Relaxed structures from a DFT study of the reaction SiH2Cl2(g) → SiHCl2* + H* (dissociative adsorption) at the two atoms of one dimer (bare Si and bare Si) on clean Si(001)-2×1, with one Sb atom just under the site

They can include metastable forms and reference structures, such as a clean host or a free molecule. Learned potentials proposed many of the starting structures, and made any amorphous part.

A slab (Cl2H34SbSi112, net moment 1 μB), relaxed in r2SCAN+rVV10 with the first 64 atoms held:
149
Lattice="15.3748 0 0 0 15.3748 0 0 0 27.5" pbc="T T F"
H 1.922 0.789 6
H 5.766 0.789 6
H 9.609 0.789 6
H 13.453 0.789 6
H 1.922 3.055 6
H 5.766 3.055 6
H 9.609 3.055 6
H 13.453 3.055 6
H 1.922 4.633 6
H 5.766 4.633 6
H 9.609 4.633 6
H 13.453 4.633 6
H 1.922 6.899 6
H 5.766 6.899 6
H 9.609 6.899 6
H 13.453 6.899 6
H 1.922 8.476 6
H 5.766 8.476 6
H 9.609 8.476 6
H 13.453 8.476 6
H 1.922 10.742 6
H 5.766 10.742 6
H 9.609 10.742 6
H 13.453 10.742 6
H 1.922 12.32 6
H 5.766 12.32 6
H 9.609 12.32 6
H 13.453 12.32 6
H 1.922 14.586 6
H 5.766 14.586 6
H 9.609 14.586 6
H 13.453 14.586 6
Si 1.922 1.922 6.968
Si 5.766 1.922 6.968
Si 9.609 1.922 6.968
Si 13.453 1.922 6.968
Si 1.922 5.766 6.968
Si 5.766 5.766 6.968
Si 9.609 5.766 6.968
Si 13.453 5.766 6.968
Si 1.922 9.609 6.968
Si 5.766 9.609 6.968
Si 9.609 9.609 6.968
Si 13.453 9.609 6.968
Si 1.922 13.453 6.968
Si 5.766 13.453 6.968
Si 9.609 13.453 6.968
Si 13.453 13.453 6.968
Si 0 1.922 8.327
Si 3.844 1.922 8.327
Si 7.687 1.922 8.327
Si 11.531 1.922 8.327
Si 0 5.766 8.327
Si 3.844 5.766 8.327
Si 7.687 5.766 8.327
Si 11.531 5.766 8.327
Si 0 9.609 8.327
Si 3.844 9.609 8.327
Si 7.687 9.609 8.327
Si 11.531 9.609 8.327
Si 0 13.453 8.327
Si 3.844 13.453 8.327
Si 7.687 13.453 8.327
Si 11.531 13.453 8.327
Si 3.861 0 9.688
Si 7.633 0 9.691
Si 11.549 0 9.688
Si 15.32 0 9.683
Si 3.882 3.839 9.676
Si 7.667 3.845 9.685
Si 11.584 3.843 9.689
Si 15.347 3.843 9.683
Si 3.847 7.691 9.677
Si 7.63 7.684 9.681
Si 11.564 7.689 9.675
Si 15.318 7.688 9.679
Si 3.907 11.53 9.686
Si 7.674 11.531 9.688
Si 11.593 11.531 9.684
Si 15.365 11.532 9.682
Si 1.933 3.838 10.947
Si 1.891 7.693 10.95
Si 9.598 7.707 10.926
Si 1.954 11.534 10.948
Si 1.896 -0.001 10.952
Si 9.625 3.827 10.961
Si 9.64 11.533 10.951
Si 9.587 15.371 10.96
Si 5.776 3.808 11.12
Si 13.473 3.845 11.146
Si 5.728 7.717 11.121
Si 13.435 7.69 11.137
Si 5.798 11.529 11.144
Si 13.489 11.539 11.132
Si 5.741 15.369 11.146
Si 13.431 15.372 11.137
Si 9.695 5.783 12.22
Si 1.922 1.921 12.276
Si 9.617 1.913 12.302
Si 1.883 5.764 12.259
Si 1.932 9.614 12.274
Si 9.622 9.609 12.266
Si 9.624 13.448 12.287
Si 1.929 13.452 12.276
Si 5.587 5.757 12.447
Si 13.463 1.916 12.544
Si 13.456 5.773 12.549
Si 13.475 9.617 12.531
Si 13.464 13.454 12.547
Si 5.754 1.913 12.564
Si 5.775 9.612 12.564
Si 5.767 13.447 12.555
Si 7.785 1.739 13.815
Si 0.106 1.815 13.804
Si 3.727 2.026 13.813
Si 11.449 2.009 13.81
Si 3.664 5.648 13.807
Si 11.43 5.688 13.805
Si 0.094 5.869 13.809
Si 0.115 9.514 13.796
Si 7.821 9.523 13.801
Si 3.744 9.726 13.809
Si 11.447 9.733 13.76
Si 3.741 13.349 13.809
Si 11.446 13.348 13.808
Si 7.798 13.544 13.803
Si 0.112 13.558 13.801
Sb 7.737 5.871 13.91
Si 0.977 3.84 14.54
Si 2.852 7.704 14.526
Si 0.992 11.537 14.537
Si 8.705 11.541 14.517
Si 2.854 15.371 14.54
Si 8.782 3.653 14.625
Si 10.637 7.739 14.645
Si 10.566 15.364 14.557
Si 0.635 7.695 15.247
Si 3.2 3.836 15.282
Si 10.999 3.843 15.278
Si 3.215 11.537 15.269
Si 10.925 11.52 15.251
Si 8.335 15.328 15.277
Si 0.629 15.373 15.258
Si 8.382 7.892 15.478
H 11.377 7.745 16.35
H 13.444 8.983 16.795
Si 12.479 8.034 17.371
Cl 13.327 6.237 17.746
Cl 11.54 8.79 18.991

A slab (Cl2H34SbSi112, net moment 1 μB), relaxed in r2SCAN+rVV10 with the first 64 atoms held:
149
Lattice="15.3748 0 0 0 15.3748 0 0 0 27.5" pbc="T T F"
H 1.922 0.789 6
H 5.766 0.789 6
H 9.609 0.789 6
H 13.453 0.789 6
H 1.922 3.055 6
H 5.766 3.055 6
H 9.609 3.055 6
H 13.453 3.055 6
H 1.922 4.633 6
H 5.766 4.633 6
H 9.609 4.633 6
H 13.453 4.633 6
H 1.922 6.899 6
H 5.766 6.899 6
H 9.609 6.899 6
H 13.453 6.899 6
H 1.922 8.476 6
H 5.766 8.476 6
H 9.609 8.476 6
H 13.453 8.476 6
H 1.922 10.742 6
H 5.766 10.742 6
H 9.609 10.742 6
H 13.453 10.742 6
H 1.922 12.32 6
H 5.766 12.32 6
H 9.609 12.32 6
H 13.453 12.32 6
H 1.922 14.586 6
H 5.766 14.586 6
H 9.609 14.586 6
H 13.453 14.586 6
Si 1.922 1.922 6.968
Si 5.766 1.922 6.968
Si 9.609 1.922 6.968
Si 13.453 1.922 6.968
Si 1.922 5.766 6.968
Si 5.766 5.766 6.968
Si 9.609 5.766 6.968
Si 13.453 5.766 6.968
Si 1.922 9.609 6.968
Si 5.766 9.609 6.968
Si 9.609 9.609 6.968
Si 13.453 9.609 6.968
Si 1.922 13.453 6.968
Si 5.766 13.453 6.968
Si 9.609 13.453 6.968
Si 13.453 13.453 6.968
Si 0 1.922 8.327
Si 3.844 1.922 8.327
Si 7.687 1.922 8.327
Si 11.531 1.922 8.327
Si 0 5.766 8.327
Si 3.844 5.766 8.327
Si 7.687 5.766 8.327
Si 11.531 5.766 8.327
Si 0 9.609 8.327
Si 3.844 9.609 8.327
Si 7.687 9.609 8.327
Si 11.531 9.609 8.327
Si 0 13.453 8.327
Si 3.844 13.453 8.327
Si 7.687 13.453 8.327
Si 11.531 13.453 8.327
Si 3.862 0.001 9.688
Si 7.635 0.001 9.691
Si 11.549 0 9.688
Si 15.319 -0.001 9.682
Si 3.885 3.839 9.676
Si 7.669 3.846 9.686
Si 11.583 3.843 9.69
Si 15.347 3.842 9.682
Si 3.848 7.691 9.678
Si 7.631 7.684 9.682
Si 11.563 7.69 9.675
Si 15.317 7.688 9.678
Si 3.907 11.529 9.686
Si 7.672 11.531 9.687
Si 11.591 11.531 9.685
Si 15.365 11.532 9.682
Si 1.934 3.836 10.944
Si 1.889 7.692 10.948
Si 9.597 7.709 10.928
Si 1.953 11.53 10.948
Si 1.895 15.372 10.949
Si 9.588 -0.001 10.962
Si 9.625 3.829 10.965
Si 9.636 11.536 10.95
Si 5.778 3.811 11.121
Si 13.474 3.843 11.145
Si 5.729 7.716 11.123
Si 13.435 7.692 11.136
Si 5.798 11.527 11.145
Si 13.488 11.54 11.132
Si 5.742 15.371 11.146
Si 13.431 15.371 11.136
Si 9.696 5.787 12.224
Si 1.922 1.919 12.274
Si 9.616 1.914 12.304
Si 1.885 5.761 12.254
Si 1.925 9.61 12.278
Si 9.616 9.613 12.263
Si 1.929 13.449 12.273
Si 9.622 13.451 12.287
Si 13.463 1.913 12.544
Si 5.592 5.759 12.454
Si 13.457 5.773 12.544
Si 13.475 9.619 12.531
Si 13.462 13.454 12.549
Si 5.758 1.916 12.565
Si 5.775 9.609 12.568
Si 5.767 13.447 12.552
Si 11.443 9.742 13.75
Si 0.106 1.81 13.805
Si 7.786 1.75 13.818
Si 3.73 2.024 13.811
Si 11.45 2.008 13.809
Si 3.663 5.648 13.807
Si 11.436 5.689 13.803
Si 0.096 5.864 13.803
Si 0.109 9.507 13.807
Si 7.82 9.526 13.804
Si 3.74 9.718 13.812
Si 3.743 13.345 13.806
Si 11.443 13.354 13.808
Si 7.794 13.549 13.799
Si 0.113 13.552 13.801
Sb 7.745 5.871 13.92
Si 0.976 3.835 14.54
Si 2.839 7.7 14.535
Si 0.995 11.53 14.542
Si 8.699 11.547 14.51
Si 2.856 15.368 14.538
Si 8.795 3.657 14.637
Si 10.653 7.744 14.632
Si 10.56 15.367 14.554
Si 10.918 11.525 15.244
Si 3.202 3.833 15.279
Si 11.02 3.844 15.279
Si 0.62 7.683 15.253
Si 3.22 11.533 15.269
Si 8.33 15.331 15.273
Si 0.631 15.367 15.256
Si 8.406 7.897 15.472
H 11.639 7.809 16.247
Si 11.715 8.316 17.69
Cl 13.419 9.398 17.818
H 10.529 9.121 18.005
Cl 11.79 6.644 18.828

A slab (Cl2H34SbSi112, net moment 1 μB), relaxed in r2SCAN+rVV10 with the first 64 atoms held:
149
Lattice="15.3748 0 0 0 15.3748 0 0 0 27.5" pbc="T T F"
H 1.922 0.789 6
H 5.766 0.789 6
H 9.609 0.789 6
H 13.453 0.789 6
H 1.922 3.055 6
H 5.766 3.055 6
H 9.609 3.055 6
H 13.453 3.055 6
H 1.922 4.633 6
H 5.766 4.633 6
H 9.609 4.633 6
H 13.453 4.633 6
H 1.922 6.899 6
H 5.766 6.899 6
H 9.609 6.899 6
H 13.453 6.899 6
H 1.922 8.476 6
H 5.766 8.476 6
H 9.609 8.476 6
H 13.453 8.476 6
H 1.922 10.742 6
H 5.766 10.742 6
H 9.609 10.742 6
H 13.453 10.742 6
H 1.922 12.32 6
H 5.766 12.32 6
H 9.609 12.32 6
H 13.453 12.32 6
H 1.922 14.586 6
H 5.766 14.586 6
H 9.609 14.586 6
H 13.453 14.586 6
Si 1.922 1.922 6.968
Si 5.766 1.922 6.968
Si 9.609 1.922 6.968
Si 13.453 1.922 6.968
Si 1.922 5.766 6.968
Si 5.766 5.766 6.968
Si 9.609 5.766 6.968
Si 13.453 5.766 6.968
Si 1.922 9.609 6.968
Si 5.766 9.609 6.968
Si 9.609 9.609 6.968
Si 13.453 9.609 6.968
Si 1.922 13.453 6.968
Si 5.766 13.453 6.968
Si 9.609 13.453 6.968
Si 13.453 13.453 6.968
Si 0 1.922 8.327
Si 3.844 1.922 8.327
Si 7.687 1.922 8.327
Si 11.531 1.922 8.327
Si 0 5.766 8.327
Si 3.844 5.766 8.327
Si 7.687 5.766 8.327
Si 11.531 5.766 8.327
Si 0 9.609 8.327
Si 3.844 9.609 8.327
Si 7.687 9.609 8.327
Si 11.531 9.609 8.327
Si 0 13.453 8.327
Si 3.844 13.453 8.327
Si 7.687 13.453 8.327
Si 11.531 13.453 8.327
Si 3.863 0.001 9.689
Si 7.634 0.001 9.691
Si 11.55 0 9.687
Si 15.321 0 9.683
Si 3.883 3.839 9.677
Si 7.665 3.845 9.685
Si 11.583 3.843 9.689
Si 15.348 3.843 9.682
Si 3.847 7.691 9.677
Si 7.629 7.685 9.681
Si 11.563 7.69 9.674
Si 15.318 7.689 9.679
Si 3.907 11.529 9.687
Si 7.674 11.53 9.689
Si 11.592 11.53 9.685
Si 15.365 11.532 9.682
Si 1.933 3.838 10.947
Si 1.89 7.693 10.949
Si 9.597 7.709 10.924
Si 1.954 11.532 10.949
Si 1.897 -0.001 10.951
Si 9.622 3.826 10.96
Si 9.638 11.53 10.953
Si 9.589 15.373 10.959
Si 5.775 3.809 11.122
Si 13.473 3.844 11.143
Si 5.728 7.716 11.122
Si 13.434 7.693 11.136
Si 5.797 11.527 11.146
Si 13.488 11.539 11.132
Si 5.742 15.37 11.147
Si 13.432 15.373 11.136
Si 9.694 5.784 12.212
Si 1.924 1.92 12.276
Si 9.621 1.914 12.302
Si 1.881 5.764 12.258
Si 1.926 9.612 12.276
Si 9.624 9.606 12.271
Si 9.624 13.45 12.283
Si 1.93 13.451 12.275
Si 13.465 1.916 12.543
Si 5.584 5.759 12.451
Si 13.456 5.773 12.543
Si 13.474 9.619 12.533
Si 13.466 13.455 12.546
Si 5.757 1.915 12.567
Si 5.773 9.609 12.569
Si 5.768 13.447 12.554
Si 7.791 1.746 13.813
Si 0.108 1.812 13.803
Si 3.73 2.026 13.814
Si 11.453 2.013 13.81
Si 3.659 5.652 13.81
Si 11.426 5.691 13.79
Si 0.091 5.869 13.807
Si 0.11 9.511 13.803
Si 7.82 9.527 13.805
Si 3.739 9.718 13.812
Si 11.445 9.734 13.765
Si 3.742 13.347 13.807
Si 11.446 13.356 13.801
Si 7.799 13.545 13.798
Si 0.114 13.557 13.801
Sb 7.74 5.861 13.906
Si 0.974 3.839 14.539
Si 2.833 7.702 14.536
Si 0.993 11.534 14.539
Si 8.708 11.546 14.516
Si 2.856 15.37 14.54
Si 8.789 3.654 14.645
Si 10.57 15.369 14.557
Si 10.675 7.737 14.678
Si 10.929 11.531 15.244
Si 3.196 3.836 15.28
Si 11.016 3.853 15.274
Si 0.612 7.69 15.259
Si 3.217 11.534 15.266
Si 8.337 15.33 15.269
Si 0.632 15.371 15.257
Si 8.396 7.882 15.453
Cl 11.907 7.681 16.923
H 9.856 9.546 17.765
Si 10.477 8.341 18.327
H 9.589 7.204 18.594
Cl 11.542 8.803 19.994
